Relaxed structures: P42/mnm ZnF2(110) on P-4m2 HgCdTe2(001) [zincblende (100)]

2 cells of ZnF2(110) on 2 of HgCdTe2(001), with [1-10] along [110]; the film is strained by +4.0% and −1.6% in the plane and −1.4% along its normal. The learned potential PET-MAD placed the film on the substrate, for up to three pairs of terminations. DFT then relaxed up to 6 Å on each side of the interface, with the rest of the substrate held and the rest of the film rigid, and the same atoms of each slab alone.

The interface (8 Cd, 48 F, 8 Hg, 16 Te and 24 Zn atoms), relaxed in r2SCAN+rVV10:
104
Lattice="4.6089 4.6089 0 -4.6089 4.6089 0 0 0 57.6" pbc="T T F"
Hg 0.001 0.001 6.51
Te -0.002 2.632 6.628
Te 0.002 6.585 6.618
Cd -2.3 6.905 8.319
Cd 2.303 6.905 8.321
Te -2.317 4.601 9.953
Te 2.315 4.601 9.954
Hg 0 0 11.6
Hg 0 4.609 11.6
Te 0 2.304 13.246
Te 0 6.913 13.246
Cd -2.305 2.304 14.878
Cd 2.305 2.304 14.878
Te -2.304 4.609 16.51
Te 2.304 4.609 16.51
Hg 0 0 18.156
Hg 0 4.609 18.156
Te 0 2.304 19.801
Te 0 6.913 19.801
Cd -2.305 2.304 21.433
Cd 2.305 2.304 21.433
Te -2.304 4.609 23.065
Te 2.304 4.609 23.065
Hg 0 0 24.711
Hg 0 4.609 24.711
Te 0.054 2.317 26.354
Te -0.011 6.891 26.353
Cd 2.327 6.883 27.946
Cd -2.28 6.89 28.074
Te -2.611 4.523 29.692
Te 2.682 4.642 29.688
Hg 0.039 4.568 29.837
F 1.701 2.832 32.26
F -0.388 5.304 32.279
F -0.82 2.648 33.327
Zn -1.659 6.381 33.34
F -0.221 7.843 33.323
Zn 0.672 4.059 33.414
F -3.077 4.919 33.412
F 2.115 5.503 33.395
Zn -0.478 0.641 33.506
Zn -2.83 2.902 33.52
F 1.824 2.918 34.763
F -0.496 5.218 34.756
F -0.484 0.621 35.462
F -2.81 2.903 35.47
Zn 1.815 2.912 36.728
F -0.248 3.157 36.738
F 1.571 4.973 36.745
Zn -0.49 5.22 36.721
F -2.55 5.461 36.746
F -0.733 7.281 36.743
Zn -1.644 1.76 36.769
Zn -3.948 4.068 36.768
F -0.491 0.608 38.014
F -2.795 2.912 38.014
F 1.814 2.914 38.715
F -0.49 5.219 38.715
Zn -0.492 0.606 39.997
F -0.743 2.667 39.996
Zn -2.796 2.911 39.997
Zn 0.659 4.064 39.997
F -3.047 4.971 39.996
F 2.064 5.459 39.999
Zn -1.646 6.369 39.997
F -0.24 7.763 39.999
F 1.814 2.912 41.278
F -0.491 5.217 41.278
F -0.49 0.61 41.978
F -2.795 2.914 41.978
Zn -1.646 1.76 43.26
Zn 1.813 2.911 43.26
F -0.24 3.154 43.262
Zn -3.95 4.064 43.26
F 1.561 4.971 43.259
Zn -0.492 5.215 43.26
F -2.545 5.459 43.262
F -0.743 7.276 43.259
F -0.491 0.608 44.542
F -2.795 2.912 44.542
F 1.814 2.914 45.242
F -0.49 5.219 45.242
F -0.737 2.671 46.509
Zn 0.661 4.065 46.479
F -3.041 4.975 46.509
F 2.056 5.464 46.518
Zn -1.643 6.37 46.479
F -0.248 7.769 46.518
Zn -0.492 0.611 46.558
Zn -2.796 2.916 46.558
F 1.816 2.913 47.77
F -0.488 5.217 47.77
F -0.484 0.616 48.527
F -2.788 2.92 48.527
Zn 1.817 2.914 49.715
Zn -0.487 5.218 49.715
F -0.184 3.218 49.919
F 1.516 4.915 49.917
F -2.488 5.522 49.919
F -0.788 7.22 49.917
Zn -1.635 1.759 49.963
Zn -3.94 4.063 49.963
F -0.482 0.606 51.05
F -2.787 2.91 51.05

The strained slab of P42/mnm ZnF2(110) alone (48 F and 24 Zn atoms), relaxed in r2SCAN+rVV10:
72
Lattice="4.6089 4.6089 0 -4.6089 4.6089 0 0 0 32" pbc="T T F"
F 1.831 2.904 6.59
F -0.474 5.209 6.59
F -0.774 2.606 7.719
Zn 0.679 4.057 7.667
F -3.079 4.91 7.718
F 2.13 5.51 7.716
Zn -1.626 6.362 7.668
F -0.174 7.815 7.715
Zn -0.475 0.601 7.926
Zn -2.779 2.905 7.926
F 1.828 2.908 9.107
F -0.475 5.211 9.107
F -0.478 0.601 9.859
F -2.782 2.905 9.86
Zn 1.826 2.906 11.072
F -0.235 3.148 11.114
F 1.583 4.967 11.114
Zn -0.478 5.21 11.073
F -2.539 5.453 11.116
F -0.721 7.271 11.116
Zn -1.63 1.753 11.156
Zn -3.935 4.058 11.156
F -0.479 0.6 12.386
F -2.783 2.904 12.386
F 1.826 2.906 13.086
F -0.479 5.211 13.086
Zn -0.48 0.598 14.368
F -0.731 2.659 14.367
Zn -2.784 2.903 14.368
Zn 0.671 4.057 14.368
F -3.036 4.963 14.367
F 2.076 5.451 14.37
Zn -1.634 6.361 14.368
F -0.228 7.755 14.37
F 1.825 2.905 15.649
F -0.479 5.209 15.649
F -0.478 0.602 16.35
F -2.783 2.906 16.35
Zn -1.634 1.752 17.632
Zn 1.825 2.903 17.631
F -0.228 3.146 17.634
Zn -3.938 4.057 17.632
F 1.573 4.963 17.63
Zn -0.48 5.207 17.631
F -2.533 5.451 17.634
F -0.731 7.268 17.63
F -0.479 0.6 18.913
F -2.783 2.904 18.913
F 1.826 2.906 19.613
F -0.479 5.211 19.613
Zn -0.48 0.603 20.929
F -0.725 2.663 20.881
Zn -2.784 2.908 20.929
Zn 0.673 4.057 20.851
F -3.029 4.967 20.881
F 2.068 5.456 20.889
Zn -1.632 6.362 20.851
F -0.236 7.761 20.889
F 1.828 2.905 22.141
F -0.477 5.21 22.141
F -0.472 0.608 22.898
F -2.776 2.912 22.898
Zn 1.829 2.906 24.086
Zn -0.475 5.211 24.086
Zn -1.623 1.751 24.334
F -0.172 3.21 24.291
Zn -3.928 4.055 24.334
F 1.528 4.907 24.288
F -2.476 5.514 24.291
F -0.776 7.212 24.288
F -0.471 0.598 25.421
F -2.775 2.902 25.421
